Relaxed structures from a DFT study of the aqueous cleavage of the Si-Si bond of SiH2(OH)-SiH2PH2 (a cluster model of phosphorus-doped silicon) by HF2⁻; 3 further explicit waters

They can include metastable forms and fragments. Learned potentials proposed many of the starting structures.

The reactants' complex (2 F, 14 H, 4 O, 1 P and 2 Si atoms, charge -1, singlet), relaxed in B3LYP-D4 in a continuum of water:
23
pbc="F F F"
O 0.305 0.696 -0.297
Si -0.43 1.69 -1.408
Si -2.697 1.097 -1.438
P -3.009 -1.142 -1.687
F 1.208 -2.304 2.136
F 3 -0.903 2.384
O -0.837 -0.457 2.023
O 0.884 -2.087 -0.594
O 2.696 1.158 0.714
H 1.215 0.925 0.062
H 0.163 1.49 -2.76
H -0.219 3.116 -1.031
H -3.367 1.497 -0.171
H -3.389 1.783 -2.563
H -2.116 -1.501 -0.642
H -2.044 -1.29 -2.72
H 2.139 -1.592 2.277
H -0.529 0 1.213
H -0.168 -1.163 2.146
H 1.003 -2.268 0.362
H 0.633 -1.142 -0.611
H 2.836 0.425 1.362
H 2.721 1.972 1.241

The products' complex (2 F, 14 H, 4 O, 1 P and 2 Si atoms, charge -1, singlet), relaxed in B3LYP-D4 in a continuum of water:
23
pbc="F F F"
O -0.443 1.149 1.52
Si 0.387 2.15 0.438
Si 2.079 -1.855 0.372
P 1.182 -1.767 2.453
F 1.931 1.696 1.111
F -1.184 2.615 -0.253
O -1.492 -1.074 -2.076
O -2.155 -0.88 0.654
O -2.079 1.562 -2.544
H -1.74 1.992 -1.725
H 0.614 3.569 0.817
H 0.784 1.612 -0.887
H 2.323 -3.246 -0.091
H 3.369 -1.122 0.389
H 0.24 -2.808 2.238
H 2.165 -2.601 3.051
H 0.149 0.651 2.109
H -1.93 -0.994 -0.296
H -0.527 -1.162 -2.075
H -1.576 -0.143 0.951
H 1.151 -1.191 -0.574
H -1.66 -0.128 -2.313
H -1.586 1.975 -3.269

An intermediate (2 F, 14 H, 4 O, 1 P and 2 Si atoms, charge -1, singlet), relaxed in B3LYP-D4 in a continuum of water:
23
pbc="F F F"
O 0.289 0.737 -0.853
Si -1.454 0.024 -1.026
Si -0.659 -2.166 -1.392
P -1.294 -3.442 0.394
F 1.609 0.944 -2.811
F -3.115 -0.574 -1.214
O 1.632 -0.385 1.286
O 0.236 3.131 0.439
O 1.03 1.868 2.743
H 1.02 0.838 -1.925
H -1.651 0.987 -2.141
H -1.741 0.437 0.375
H 0.813 -2.266 -1.607
H -1.311 -2.808 -2.57
H -0.41 -4.53 0.155
H -0.436 -2.802 1.331
H 0.814 0.296 -0.142
H 1.112 -1.13 1.624
H 1.443 0.366 1.902
H -0.683 3.437 0.473
H 0.213 2.3 -0.105
H 1.804 2.329 3.099
H 0.74 2.41 1.966

An intermediate (2 F, 14 H, 4 O, 1 P and 2 Si atoms, charge -1, singlet), relaxed in B3LYP-D4 in a continuum of water:
23
pbc="F F F"
O -1.711 -0.305 -0.869
Si -1.271 -1.869 -0.977
Si -2.102 0.658 2.119
P 0.056 0.128 2.787
F 0.274 -2.047 -0.468
F 1.423 0.664 -3.331
O 1.874 1.516 0.326
O 2.73 -0.656 -1.234
O 0.042 1.67 -1.653
H -1.974 0.041 0.087
H -1.275 -2.28 -2.391
H -2.065 -2.739 -0.09
H -2.954 0.132 3.261
H -2.06 2.12 2.522
H 0.039 0.085 4.209
H 0.004 -1.28 2.61
H 0.798 1.114 -2.624
H 2.285 0.737 -0.118
H 1.458 1.148 1.137
H 2.031 -1.276 -0.966
H 2.387 -0.263 -2.063
H -0.643 1 -1.409
H 0.652 1.702 -0.864
